Relaxed structures from a DFT study of Co on Pt's site in free-standing monolayer 1T-PtS2

They can include metastable forms and reference structures, such as a clean host or a free molecule. Learned potentials proposed many of the starting structures, and made any amorphous part.

A slab (CoPt24S50, net moment 1 μB), relaxed in rev-vdW-DF2:
75
Lattice="17.756 0 0 -8.878 15.3771 0 0 0 18" pbc="T T F"
S 1.695 0.978 7.805
S 5.315 1.021 7.756
S 8.878 1.022 7.76
S 12.441 1.021 7.756
S 16.061 0.979 7.804
S 0 4.088 7.755
S 3.542 4.092 7.756
S 7.098 4.098 7.76
S 10.657 4.098 7.76
S 14.214 4.092 7.756
S -1.774 7.172 7.756
S 1.774 7.172 7.756
S 5.324 7.178 7.76
S 8.878 7.18 7.761
S 12.432 7.178 7.76
S -3.554 10.255 7.756
S 0 10.252 7.757
S 3.554 10.255 7.756
S 7.105 10.263 7.756
S 10.651 10.263 7.756
S -5.338 13.333 7.755
S -1.78 13.327 7.756
S 1.78 13.327 7.756
S 5.338 13.334 7.755
S 8.879 13.42 7.805
Co 0 0 8.996
Pt 3.521 0 8.999
Pt 7.093 0 9
Pt 10.663 0 9
Pt 14.235 0 9
Pt -1.761 3.05 8.999
Pt 1.76 3.05 8.999
Pt 5.319 3.071 9
Pt 8.878 3.074 9.002
Pt 12.437 3.071 9
Pt -3.547 6.143 9
Pt 0 6.142 9
Pt 3.547 6.143 9
Pt 7.101 6.152 9.002
Pt 10.655 6.152 9.002
Pt -5.331 9.234 9
Pt -1.777 9.225 8.999
Pt 1.777 9.226 8.999
Pt 5.331 9.234 9.001
Pt 8.878 9.235 9.001
Pt -7.117 12.327 9
Pt -3.559 12.306 9
Pt 0 12.304 8.999
Pt 3.559 12.306 9
Pt 7.117 12.327 9
S 0 1.956 10.194
S 3.539 2.043 10.245
S 7.098 2.05 10.244
S 10.658 2.05 10.244
S 14.217 2.043 10.245
S -1.773 5.113 10.244
S 1.773 5.113 10.244
S 5.324 5.122 10.245
S 8.878 5.126 10.244
S 12.432 5.122 10.244
S -3.554 8.199 10.241
S 0 8.196 10.241
S 3.554 8.199 10.241
S 7.104 8.205 10.245
S 10.652 8.205 10.245
S -5.336 11.285 10.244
S -1.779 11.279 10.241
S 1.78 11.279 10.241
S 5.337 11.286 10.244
S 8.878 11.29 10.245
S -7.184 14.399 10.195
S -3.564 14.356 10.244
S 0 14.356 10.241
S 3.564 14.356 10.244
S 7.185 14.399 10.194

A slab (CoPt24S50, charge -1), relaxed in rev-vdW-DF2:
75
Lattice="17.756 0 0 -8.878 15.3771 0 0 0 18" pbc="T T F"
S -1.779 7.167 7.745
S 1.779 7.167 7.745
S -3.561 10.253 7.745
S 0 10.252 7.736
S 3.561 10.253 7.746
S -1.782 13.335 7.745
S 1.782 13.335 7.746
S 1.683 0.973 7.801
S 5.316 1.027 7.761
S 8.878 1.031 7.763
S 12.441 1.027 7.762
S 16.072 0.973 7.803
S 0 4.076 7.755
S 3.547 4.091 7.76
S 7.101 4.1 7.776
S 10.655 4.1 7.776
S 14.209 4.09 7.762
S 5.332 7.173 7.763
S 8.878 7.178 7.776
S 12.424 7.173 7.763
S 7.11 10.259 7.762
S 10.646 10.26 7.762
S -5.349 13.339 7.755
S 5.349 13.34 7.756
S 8.878 13.432 7.802
Co 0 0 9
Pt 3.508 0 8.999
Pt 7.093 0 9
Pt 10.662 0 9.001
Pt 14.248 0 9.002
Pt -1.755 3.039 9.001
Pt 1.755 3.039 8.999
Pt 5.315 3.069 9.012
Pt 8.878 3.073 9.017
Pt 12.441 3.068 9.013
Pt -3.547 6.143 9
Pt 0 6.138 8.986
Pt 3.547 6.143 9
Pt 7.101 6.152 9.018
Pt 10.655 6.152 9.018
Pt -5.331 9.234 9
Pt -1.777 9.226 8.982
Pt 1.777 9.226 8.983
Pt 5.331 9.234 9.001
Pt 8.878 9.239 9.014
Pt -7.124 12.338 9.001
Pt -3.563 12.309 8.986
Pt 0 12.304 8.983
Pt 3.563 12.308 8.988
Pt 7.124 12.338 9.002
S 0.001 1.945 10.199
S 3.53 2.038 10.245
S 14.226 2.038 10.247
S -1.768 5.119 10.239
S 1.769 5.118 10.238
S -3.546 8.204 10.237
S 0 8.199 10.223
S 3.546 8.204 10.237
S -5.33 11.287 10.239
S -1.778 11.278 10.224
S 1.777 11.278 10.224
S 5.33 11.286 10.24
S 8.878 11.301 10.247
S 0 14.346 10.237
S 3.562 14.35 10.24
S -7.195 14.406 10.2
S -3.563 14.351 10.238
S 7.195 14.405 10.2
S 7.096 2.043 10.254
S 10.66 2.043 10.255
S 5.317 5.124 10.254
S 8.878 5.125 10.264
S 12.439 5.124 10.255
S 7.099 8.21 10.255
S 10.657 8.21 10.255
